Relaxed surfaces of Ir3Cu3Ga8 (Pm-3m)

Miller indices refer to the conventional cell with roughly a = 5.9 Å. A slab's termination, or an adsorbate's site, needn't be the most stable one. Unless it was free, the lattice is the bulk crystal's, which may come from another functional.

A (211) slab (15 Cu, 40 Ga and 15 Ir atoms), relaxed in r2SCAN with the first 20 atoms held:
70
Lattice="8.408 0 0 0 10.2977 0 0 0 26.4639" pbc="T T F"
Ga 4.204 0.85 12.022
Ga 0 0.861 12.014
Ir 0 3.433 12.022
Ga 0 6.004 12.03
Ga 4.204 6.015 12.022
Cu 0 8.581 12.022
Cu 2.102 1.716 13.236
Cu 6.306 1.716 13.236
Ga 2.095 4.294 13.24
Ga 6.313 4.294 13.24
Ir 2.102 6.865 13.236
Ir 6.306 6.865 13.236
Ga 2.109 9.437 13.232
Ga 6.299 9.437 13.232
Ir 4.204 0 14.449
Ga 0 2.583 14.449
Cu 4.204 5.149 14.449
Ga 0 7.715 14.449
Ga 4.204 7.726 14.442
Ga 4.204 2.572 14.457
Ga 4.204 4.408 6.982
Ga 0 8.129 7.286
Ir 0 0.312 7.359
Ga 0 2.945 7.473
Cu 0 5.669 7.528
Ga 2.158 1.428 7.679
Ga 6.25 1.428 7.679
Ga 2.286 6.599 7.985
Ga 6.122 6.599 7.985
Cu 2.101 9.182 8.303
Cu 6.307 9.182 8.303
Cu 4.204 2.402 8.414
Ir 2.103 4.091 8.394
Ir 6.305 4.091 8.394
Ir 4.204 7.771 9.042
Ga 4.204 0.006 9.21
Ga 4.204 5.121 9.61
Ga 0 9.99 9.623
Ga 0 4.659 9.727
Ga 1.855 2.569 10.38
Ga 6.553 2.569 10.38
Ir 2.109 0.123 10.919
Ir 6.299 0.123 10.919
Cu 2.115 5.151 10.938
Cu 6.293 5.151 10.938
Ga 2.53 7.933 10.871
Ga 5.878 7.933 10.871
Ir 2.137 3.374 15.575
Ir 6.271 3.374 15.575
Ga 1.919 5.913 15.571
Ga 6.489 5.913 15.571
Cu 2.268 8.648 15.59
Cu 6.14 8.648 15.59
Ga 2.329 0.883 15.813
Ga 6.079 0.883 15.813
Ga 0 9.033 16.556
Cu 0 1.408 16.856
Ga 4.204 4.15 17.03
Ir 0 6.174 17.108
Ga 0 3.756 17.646
Cu 2.166 4.917 17.935
Cu 6.242 4.917 17.935
Ir 1.904 10.008 17.929
Ir 6.504 10.008 17.929
Ga 1.864 7.499 18.105
Ga 6.544 7.499 18.105
Ga 2.089 2.278 18.239
Ga 6.319 2.278 18.239
Ga 4.204 9.976 18.451
Ga 0 9.95 19.443

A (211) slab (15 Cu, 40 Ga and 15 Ir atoms), relaxed in r2SCAN with the first 28 atoms held:
70
Lattice="8.408 0 0 0 10.2977 0 0 0 25.2542" pbc="T T F"
Ir 2.102 0 10.809
Ir 6.306 0 10.809
Ga 2.095 2.572 10.805
Ga 6.313 2.572 10.805
Cu 2.102 5.149 10.809
Cu 6.306 5.149 10.809
Ga 2.109 7.726 10.813
Ga 6.299 7.726 10.813
Ga 4.204 0.85 12.022
Ga 0 0.861 12.014
Ir 0 3.433 12.022
Ga 0 6.004 12.03
Ga 4.204 6.015 12.022
Cu 0 8.581 12.022
Cu 2.102 1.716 13.236
Cu 6.306 1.716 13.236
Ga 2.095 4.294 13.24
Ga 6.313 4.294 13.24
Ir 2.102 6.865 13.236
Ir 6.306 6.865 13.236
Ga 2.109 9.437 13.232
Ga 6.299 9.437 13.232
Ir 4.204 0 14.449
Ga 0 2.583 14.449
Cu 4.204 5.149 14.449
Ga 0 7.715 14.449
Ga 4.204 7.726 14.442
Ga 4.204 2.572 14.457
Ga 4.204 8.675 6.853
Ga 4.204 3.498 7.116
Ga 0 7.689 7.339
Cu 0 5.173 7.473
Ir 0 10.207 7.456
Ga 0 2.46 7.554
Ga 2.137 0.992 8.122
Ga 6.271 0.992 8.122
Ga 2.187 6.128 8.102
Ga 6.221 6.128 8.102
Cu 2.092 8.761 8.326
Cu 6.316 8.761 8.326
Ir 2.102 3.599 8.497
Ir 6.306 3.599 8.497
Ir 4.204 7.252 9.019
Cu 4.204 1.935 9.218
Ga 4.204 4.696 9.649
Ga 4.204 9.691 9.555
Ga 0 4.32 9.707
Ga 0 9.511 9.708
Ir 2.134 3.337 15.543
Ir 6.274 3.337 15.543
Ga 1.797 5.855 15.599
Ga 6.611 5.855 15.599
Cu 2.245 8.596 15.583
Cu 6.164 8.596 15.583
Ga 2.432 0.845 15.983
Ga 5.976 0.845 15.983
Ga 0 8.726 16.739
Ga 4.204 3.989 17.07
Cu 0 1.097 17.196
Ga 0 3.531 17.27
Ir 0 6.031 17.304
Ir 1.897 9.82 17.934
Ir 6.511 9.82 17.934
Cu 2.112 4.626 18.003
Cu 6.296 4.626 18.003
Ga 1.877 7.325 18.262
Ga 6.531 7.325 18.262
Ga 4.204 9.651 18.336
Ga 2.003 2.045 18.515
Ga 6.405 2.045 18.515

A (110) slab (9 Cu, 24 Ga and 9 Ir atoms), relaxed in r2SCAN with the first 14 atoms held:
42
Lattice="5.9454 0 0 0 8.408 0 0 0 24.8369" pbc="T T F"
Ir 0 0 11.364
Ga 1.491 2.095 11.364
Ga 4.454 2.095 11.364
Cu 2.973 4.204 11.364
Ga 1.491 6.313 11.364
Ga 4.454 6.313 11.364
Ga 1.491 0 13.459
Ga 4.454 0 13.459
Cu 0 2.102 13.466
Ir 2.973 2.102 13.466
Ga 1.491 4.204 13.473
Ga 4.454 4.204 13.473
Cu 0 6.306 13.466
Ir 2.973 6.306 13.466
Cu 2.973 0 6.933
Ga 1.554 2.173 6.969
Ga 4.392 2.173 6.969
Ga 1.554 6.235 6.969
Ga 4.392 6.235 6.969
Ir 0 4.204 7.279
Ga 1.445 0 8.958
Ga 4.501 0 8.958
Cu 0 2.067 9.231
Ga 1.563 4.204 9.156
Ga 4.383 4.204 9.156
Cu 0 6.341 9.231
Ir 2.973 2.093 9.396
Ir 2.973 6.315 9.396
Ir 0 4.204 15.487
Cu 2.973 0 15.555
Ga 1.539 2.211 15.59
Ga 4.407 2.211 15.59
Ga 1.539 6.197 15.59
Ga 4.407 6.197 15.59
Ir 2.973 1.972 17.574
Ir 2.973 6.436 17.574
Cu 0 2.223 17.651
Cu 0 6.185 17.651
Ga 1.635 4.204 17.833
Ga 4.311 4.204 17.833
Ga 1.371 0 17.87
Ga 4.575 0 17.87

A (111) slab (9 Cu, 24 Ga and 9 Ir atoms), relaxed in r2SCAN with the first 14 atoms held:
42
Lattice="8.408 0 0 4.204 7.2816 0 0 0 23.7624" pbc="T T F"
Cu 4.204 0 10.593
Cu 2.102 3.641 10.593
Cu 6.306 3.641 10.593
Ga 2.095 1.21 11.448
Ga 6.313 1.21 11.448
Ga 4.204 4.862 11.448
Ga 8.408 4.854 11.459
Ir 8.408 2.427 12.309
Ir 6.306 6.068 12.309
Ir 10.51 6.068 12.309
Ga 0 0 13.159
Ga 6.313 3.645 13.17
Ga 10.503 3.645 13.17
Ga 8.408 7.274 13.17
Cu 8.408 2.416 7.502
Cu 6.296 6.074 7.502
Cu 10.52 6.074 7.502
Ga 6.34 3.66 7.837
Ga 10.476 3.66 7.837
Ga 8.408 7.242 7.837
Ga 0 0 7.995
Ir 2.105 1.216 8.858
Ir 6.303 1.216 8.858
Ir 4.204 4.85 8.858
Ga 4.204 2.427 9.321
Ga 8.408 2.293 9.849
Ga 6.19 6.135 9.849
Ga 10.626 6.135 9.849
Cu 2.039 1.177 14.098
Cu 6.369 1.177 14.098
Cu 4.204 4.927 14.098
Ga 4.204 2.427 14.428
Ga 8.408 2.432 14.994
Ga 6.31 6.066 14.994
Ga 10.506 6.066 14.994
Ir 4.204 0.004 15.67
Ir 2.106 3.639 15.67
Ir 6.302 3.639 15.67
Ga 8.408 4.854 16.313
Ga 2.58 1.49 16.752
Ga 5.828 1.49 16.752
Ga 4.204 4.303 16.752

A (321) slab (21 Cu, 56 Ga and 21 Ir atoms), relaxed in r2SCAN with the first 36 atoms held:
98
Lattice="10.2977 0 0 3.4326 12.8435 0 0 0 25.448" pbc="T T F"
Ga 0.861 0.451 11.135
Ir 3.433 0.459 11.132
Ga 6.004 0.466 11.13
Cu 8.581 0.459 11.132
Ga 2.572 6.879 11.14
Cu 5.149 6.88 11.132
Ga 7.726 6.882 11.125
Ir 10.298 6.88 11.132
Ir 3.433 4.587 11.927
Ga 6.004 4.581 11.922
Cu 8.581 4.587 11.927
Ga 11.159 4.593 11.932
Ga 7.715 11.009 11.927
Ga 12.881 11.009 11.927
Cu 1.716 2.293 12.721
Ga 4.294 2.295 12.714
Ir 6.865 2.293 12.721
Ga 9.437 2.292 12.729
Ir 3.433 8.715 12.721
Ga 6.004 8.723 12.719
Cu 8.581 8.715 12.721
Ga 11.159 8.708 12.724
Ir 0 0 13.516
Cu 5.149 0 13.516
Ga 7.726 0.006 13.521
Ga 4.282 6.422 13.516
Ga 9.448 6.422 13.516
Ga 6.004 12.838 13.511
Ga 2.572 4.136 14.308
Cu 5.149 4.128 14.31
Ga 7.726 4.121 14.313
Ir 10.298 4.128 14.31
Ga 9.437 10.549 14.318
Ga 4.294 10.552 14.303
Ir 6.865 10.55 14.31
Cu 12.014 10.55 14.31
Ga 10.364 11.911 7.145
Ga 2.761 9.84 7.93
Ga 7.982 9.551 7.989
Ir 3.267 3.197 8.215
Ga 5.851 3.172 8.208
Cu 8.524 3.155 8.241
Ga 11.047 3.223 8.185
Cu 5.277 9.511 8.201
Ir 10.513 9.697 8.252
Ga 9.565 0.883 8.423
Ga 4.399 1 8.55
Ga 6.14 7.297 8.552
Ga 11.195 7.369 8.593
Cu 1.821 0.974 8.707
Ir 7.044 0.923 8.814
Ga 6.349 11.548 9.111
Ga 9.421 5.188 9.288
Ir 3.86 11.669 9.325
Ga 4.284 5.106 9.389
Cu 1.724 5.205 9.441
Cu 8.828 11.653 9.358
Ir 6.886 5.1 9.55
Ga 11.507 11.469 9.674
Ga 2.674 2.743 10.447
Ga 7.568 2.784 10.416
Ga 9.436 9.215 10.403
Ir 6.896 9.146 10.478
Cu 11.999 9.11 10.467
Ga 4.378 9.457 10.475
Ga 2.496 8.152 15.003
Ir 10.236 8.286 14.971
Ga 0.86 1.842 15.07
Cu 5.205 8.419 15.066
Ga 6.267 1.749 15.216
Ga 7.773 8.503 15.373
Ga 5.908 6.068 15.555
Ir 10.343 12.221 15.784
Ga 12.838 12.568 15.83
Cu 5.219 12.399 15.897
Ga 7.796 12.182 15.979
Ir 2.623 5.895 16.056
Ga 10.442 5.957 16.302
Cu 1.346 3.685 16.715
Ga 9.119 3.656 16.707
Ir 6.457 3.768 16.655
Ga 3.939 3.988 16.889
Ga 11.324 10.227 17.157
Ir 10.208 1.484 17.339
Cu 8.155 5.754 17.253
Ir 6.504 7.793 17.335
Cu 11.735 7.939 17.267
Ga 3.992 7.556 17.36
Cu 4.931 1.826 17.646
Ga 9.164 7.953 17.593
Ga 2.428 1.828 17.78
Ga 7.593 1.81 17.857
Ga 6.68 10.06 18.13
Cu 11.94 12.421 18.104
Ir 6.869 12.46 18.146
Ga 9.369 12.46 18.324
Ga 5.971 5.616 18.374
Ga 4.386 12.381 18.474

A (221) slab (18 Cu, 48 Ga and 18 Ir atoms), relaxed in r2SCAN with the first 35 atoms held:
84
Lattice="8.408 0 0 4.204 12.6121 0 0 0 26.7111" pbc="T T F"
Cu 4.204 1.401 11.124
Ir 6.306 7.707 11.124
Ir 10.51 7.707 11.124
Ga 2.095 2.798 11.617
Ga 6.313 2.798 11.617
Ga 4.204 9.106 11.611
Ga 8.408 9.102 11.624
Ir 8.408 4.204 12.114
Cu 6.306 10.51 12.114
Cu 10.51 10.51 12.114
Ga 2.095 5.61 12.612
Ga 6.313 5.61 12.612
Ga 4.204 11.918 12.605
Ga 8.408 11.914 12.618
Ir 2.102 0.701 13.105
Ir 6.306 0.701 13.105
Cu 4.204 7.007 13.105
Ga 4.204 2.095 13.606
Ga 8.408 2.1 13.593
Ga 6.313 8.403 13.599
Ga 10.503 8.403 13.599
Cu 2.102 3.503 14.096
Cu 6.306 3.503 14.096
Ir 8.408 9.809 14.096
Ga 4.204 4.907 14.6
Ga 8.408 4.912 14.587
Ga 6.313 11.215 14.593
Ga 10.503 11.215 14.593
Cu 0 0 15.087
Ir 2.102 6.306 15.087
Ir 6.306 6.306 15.087
Ga 2.109 1.397 15.581
Ga 6.299 1.397 15.581
Ga 4.204 7.701 15.587
Ga 8.408 7.705 15.575
Cu 8.408 2.988 7.519
Ga 2.204 4.091 7.57
Ga 6.204 4.091 7.57
Ga 4.204 0.55 8.44
Ga 8.408 0.619 8.431
Ir 4.204 5.455 8.359
Ga 6.259 6.96 8.528
Ga 10.557 6.96 8.528
Cu 6.292 11.935 8.466
Cu 10.524 11.935 8.466
Ir 2.094 1.945 9.102
Ir 6.314 1.945 9.102
Cu 8.408 8.216 9.164
Ga 6.373 9.739 9.44
Ga 10.443 9.739 9.44
Ga 4.204 3.305 9.516
Ga 8.408 3.226 9.851
Ir 4.204 11.132 10.088
Cu 2.134 4.85 10.182
Cu 6.274 4.85 10.182
Ga 8.408 6.235 10.558
Ga 4.204 6.343 10.638
Ga 1.949 0.051 10.727
Ga 6.459 0.051 10.727
Ir 4.204 2.829 15.972
Cu 6.373 9.109 16.195
Cu 10.443 9.109 16.195
Ga 4.204 10.431 16.208
Ga 2.061 4.121 16.475
Ga 6.347 4.121 16.475
Ga 8.408 10.735 16.541
Cu 8.408 5.637 17.083
Ir 6.26 11.988 17.086
Ir 10.556 11.988 17.086
Ga 6.281 6.894 17.676
Ga 10.535 6.894 17.676
Ga 4.204 0.557 17.77
Ga 8.408 0.585 17.875
Ir 4.204 8.322 17.969
Cu 2.175 1.991 18.069
Cu 6.233 1.991 18.069
Ga 8.408 3.119 18.578
Ga 5.755 10.139 18.62
Ga 11.061 10.139 18.62
Ir 2.06 4.646 18.81
Ir 6.348 4.646 18.81
Ga 4.204 3.281 18.857
Ga 4.204 6.013 19.093
Ga 8.408 5.444 19.923
